Relaxed surfaces of HO7Cd3Hg3CaCl (C2/m)

Miller indices refer to the conventional cell with roughly a = 6.1 Å, b = 3.5 Å, c = 46.6 Å, beta = 93.2°. A slab's termination, or an adsorbate's site, needn't be the most stable one. Unless it was free, the lattice is the bulk crystal's, which may come from another functional.

A (001) slab (2 Ca, 6 Cd, 2 Cl, 2 H, 6 Hg and 14 O atoms), relaxed in r2SCAN+rVV10:
32
Lattice="3.5073 0 0 -1.7442 3.0428 0 0 0 58.4938" pbc="T T F"
Cl 2.777 0.423 7.509
Ca -0.725 2.452 9.188
O 1.009 1.447 10.363
Hg 1.664 1.068 12.192
O 2.315 0.691 14.028
Cd -1.175 2.713 15.168
O 0.59 1.69 16.313
Hg 1.322 1.266 18.115
O 2.055 0.841 19.916
Cd -1.43 2.861 21.061
O 0.333 1.839 22.204
Hg 1.042 1.429 24.017
O 1.744 1.022 25.832
Cd -1.743 3.042 26.978
O 0.01 2.026 28.074
H 0.007 2.028 29.04
H 1.756 1.015 29.454
O 1.753 1.016 30.42
Cd 3.506 0.001 31.515
O 0.019 2.021 32.662
Hg 0.721 1.614 34.477
O 1.43 1.204 36.29
Cd 3.194 0.182 37.432
O -0.292 2.202 38.577
Hg 0.441 1.777 40.379
O 1.173 1.353 42.181
Cd 2.938 0.33 43.326
O -0.552 2.352 44.466
Hg 0.099 1.975 46.302
O 0.754 1.595 48.131
Ca 2.488 0.591 49.306
Cl -1.014 2.62 50.985

A (001) slab (4 Ca, 12 Cd, 4 Cl, 4 H, 12 Hg and 28 O atoms), relaxed in r2SCAN+rVV10 with the first 34 atoms held:
64
Lattice="3.5073 0 0 -1.7442 3.0428 0 0 0 105.0197" pbc="T T F"
H 0.007 2.028 29.04
H 1.756 1.015 29.454
O 1.753 1.016 30.42
Cd 3.506 0.001 31.515
O 0.019 2.021 32.662
Hg 0.721 1.614 34.477
O 1.43 1.204 36.29
Cd 3.194 0.182 37.432
O -0.292 2.202 38.577
Hg 0.441 1.777 40.379
O 1.173 1.353 42.181
Cd 2.938 0.33 43.326
O -0.552 2.352 44.466
Hg 0.099 1.975 46.302
O 0.754 1.595 48.131
Ca 2.488 0.591 49.306
Cl -1.014 2.62 50.984
Cl 0.737 1.605 54.036
Ca 2.486 0.592 55.714
O -1.032 2.63 56.889
Hg -0.376 2.25 58.718
O 0.275 1.873 60.554
Cd 2.036 0.853 61.694
O -1.451 2.873 62.839
Hg -0.718 2.448 64.641
O 0.015 2.024 66.442
Cd 1.78 1.001 67.587
O -1.707 3.021 68.73
Hg -0.999 2.611 70.543
O -0.297 2.204 72.358
Cd 1.468 1.182 73.504
O 3.221 0.166 74.6
H 3.218 0.168 75.566
H -0.285 2.197 75.98
Cl 2.777 0.423 7.509
Ca -0.725 2.452 9.188
O 1.009 1.447 10.363
Hg 1.664 1.068 12.192
O 2.315 0.691 14.028
Cd -1.175 2.713 15.168
O 0.59 1.69 16.313
Hg 1.322 1.266 18.115
O 2.055 0.841 19.916
Cd -1.43 2.861 21.061
O 0.333 1.839 22.204
Hg 1.042 1.429 24.017
O 1.744 1.022 25.832
Cd -1.743 3.042 26.978
O 0.01 2.026 28.074
O -0.288 2.199 76.946
Cd 1.465 1.183 78.041
O 3.23 0.161 79.188
Hg -1.319 2.797 81.003
O -0.611 2.386 82.816
Cd 1.153 1.364 83.958
O 2.918 0.341 85.103
Hg -1.6 2.959 86.905
O -0.868 2.535 88.707
Cd 0.897 1.512 89.852
O 2.659 0.492 90.992
Hg 3.309 0.115 92.828
O -1.287 2.778 94.657
Ca 0.447 1.773 95.832
Cl 2.197 0.759 97.511
